Relaxed structures: Fm-3m Na2Se(110) on Fd-3m Si(110)

2 cells of Na2Se(110) on 3 of Si(110), with [001] along [1-1-2]; the film is strained by −1.2% and −1.2% in the plane and +0.9% along its normal. The learned potential PET-MAD placed the film on the substrate, for up to three pairs of terminations. DFT then relaxed up to 6 Å on each side of the interface, with the rest of the substrate held and the rest of the film rigid, and the same atoms of each slab alone.

The interface (6 H, 32 Na, 16 Se and 72 Si atoms), relaxed in r2SCAN+rVV10:
126
Lattice="3.8403 5.431 0 -7.6806 5.431 0 0 0 56" pbc="T T F"
H 0.008 2.223 7.377
H -5.749 4.58 7.377
H -1.909 4.58 7.377
H 1.932 4.58 7.377
H -3.832 7.654 7.377
H 0.008 7.654 7.377
Si 0.008 1.355 8.593
Si -5.753 5.451 8.592
Si -1.913 5.451 8.592
Si 1.927 5.451 8.592
Si -3.832 6.786 8.593
Si 0.008 6.786 8.593
Si -3.835 2.723 10.493
Si 0.006 2.723 10.493
Si -5.754 4.077 10.491
Si -1.914 4.077 10.491
Si 1.927 4.077 10.491
Si -3.835 8.154 10.493
Si 0.004 1.359 12.405
Si -5.758 5.435 12.406
Si -1.918 5.435 12.406
Si 1.922 5.435 12.406
Si -3.836 6.79 12.405
Si 0.004 6.79 12.405
Si -3.84 2.716 14.32
Si 0 2.716 14.32
Si -5.76 4.073 14.32
Si -1.92 4.073 14.32
Si 1.92 4.073 14.32
Si -3.84 8.146 14.32
Si 0 1.358 16.24
Si -5.76 5.431 16.24
Si -1.92 5.431 16.24
Si 1.92 5.431 16.24
Si -3.84 6.789 16.24
Si 0 6.789 16.24
Si -3.84 2.716 18.16
Si 0 2.716 18.16
Si -5.76 4.073 18.16
Si -1.92 4.073 18.16
Si 1.92 4.073 18.16
Si -3.84 8.146 18.16
Si 0 1.358 20.08
Si -5.76 5.431 20.08
Si -1.92 5.431 20.08
Si 1.92 5.431 20.08
Si -3.84 6.789 20.08
Si 0 6.789 20.08
Si -3.84 2.716 22
Si 0 2.716 22
Si -5.76 4.073 22
Si -1.92 4.073 22
Si 1.92 4.073 22
Si -3.84 8.146 22
Si 0 1.358 23.92
Si -5.76 5.431 23.92
Si -1.92 5.431 23.92
Si 1.92 5.431 23.92
Si -3.84 6.789 23.92
Si 0 6.789 23.92
Si -3.813 2.711 25.836
Si -0.028 2.711 25.829
Si -5.726 4.075 25.832
Si -1.922 4.096 25.848
Si 1.901 4.057 25.864
Si -3.822 8.168 25.861
Si -0.008 1.301 27.689
Si -5.739 5.46 27.713
Si 1.916 5.38 27.83
Si -1.874 5.546 27.756
Si -3.836 6.844 27.822
Si 0.059 6.83 27.791
Si -1.858 3.652 29.048
Si -3.93 2.943 29.551
Si 1.745 3.871 29.709
Si -3.66 8.323 29.714
Si -0.071 2.348 29.767
Si -5.719 4.451 29.788
Na -2.058 4.55 31.758
Na -5.801 7.127 31.819
Se -3.062 7.287 31.846
Na -3.838 10.419 31.848
Se 1.111 4.726 31.902
Na -0.09 7.251 32.049
Na 0.02 3.324 34.234
Na -2.006 8.794 34.225
Se -2.904 3.333 34.302
Na -3.902 6.025 34.33
Se -6.734 6.06 34.369
Na 1.968 6.076 34.361
Na -1.948 4.688 36.699
Se 0.94 4.697 36.7
Na -5.788 7.403 36.699
Se -2.9 7.413 36.7
Na -0.013 7.421 36.7
Na -3.854 10.137 36.7
Se -2.9 3.34 39.102
Na -0.013 3.348 39.102
Na 1.892 6.046 39.102
Se -6.741 6.055 39.102
Na -3.854 6.063 39.102
Na -1.948 8.761 39.102
Na -1.948 4.688 41.504
Se 0.94 4.697 41.504
Na -5.788 7.403 41.504
Se -2.9 7.413 41.504
Na -0.013 7.421 41.504
Na -3.854 10.137 41.504
Se -2.9 3.34 43.907
Na -0.013 3.348 43.907
Na 1.892 6.046 43.906
Se -6.741 6.055 43.907
Na -3.854 6.063 43.907
Na -1.948 8.761 43.906
Na -1.959 4.674 46.292
Na -5.799 7.389 46.292
Na -0.004 7.433 46.29
Na -3.844 10.148 46.29
Se 0.94 4.698 46.372
Se -2.901 7.413 46.372
Na -0.09 3.234 48.64
Se -2.899 3.334 48.649
Na -3.93 5.95 48.64
Se -6.739 6.05 48.649
Na 1.967 6.147 48.649
Na -1.873 8.862 48.649

The strained slab of Fm-3m Na2Se(110) alone (32 Na and 16 Se atoms), relaxed in r2SCAN+rVV10:
48
Lattice="3.8403 5.431 0 -7.6806 5.431 0 0 0 30.24" pbc="T T F"
Se 0.951 4.725 6.76
Na -1.863 4.819 6.763
Na -0.078 7.343 6.773
Se -2.889 7.44 6.76
Na -5.703 7.534 6.762
Na -3.918 10.058 6.774
Se -2.889 3.369 9.069
Na 0.005 3.388 9.117
Se -6.729 6.085 9.069
Na -3.835 6.104 9.118
Na 1.898 6.066 9.117
Na -1.941 8.782 9.116
Na -1.937 4.72 11.518
Se 0.951 4.729 11.519
Na -5.777 7.435 11.518
Se -2.89 7.445 11.519
Na -0.003 7.453 11.519
Na -3.843 10.168 11.519
Se -2.89 3.371 13.921
Na -0.003 3.38 13.921
Se -6.73 6.087 13.921
Na -3.843 6.095 13.921
Na 1.903 6.077 13.92
Na -1.937 8.793 13.92
Na -1.937 4.72 16.322
Se 0.951 4.729 16.323
Na -5.777 7.435 16.322
Se -2.89 7.445 16.323
Na -0.003 7.453 16.323
Na -3.843 10.168 16.323
Se -2.89 3.371 18.725
Na -0.003 3.38 18.725
Se -6.73 6.087 18.725
Na -3.843 6.095 18.725
Na 1.903 6.077 18.724
Na -1.937 8.793 18.724
Na -1.948 4.706 21.11
Na -5.789 7.421 21.11
Na 0.007 7.465 21.108
Na -3.834 10.18 21.108
Se 0.95 4.73 21.19
Se -2.89 7.445 21.19
Na -0.079 3.266 23.459
Se -2.888 3.366 23.468
Na -3.92 5.981 23.459
Se -6.729 6.082 23.468
Na 1.978 6.178 23.467
Na -1.863 8.894 23.467
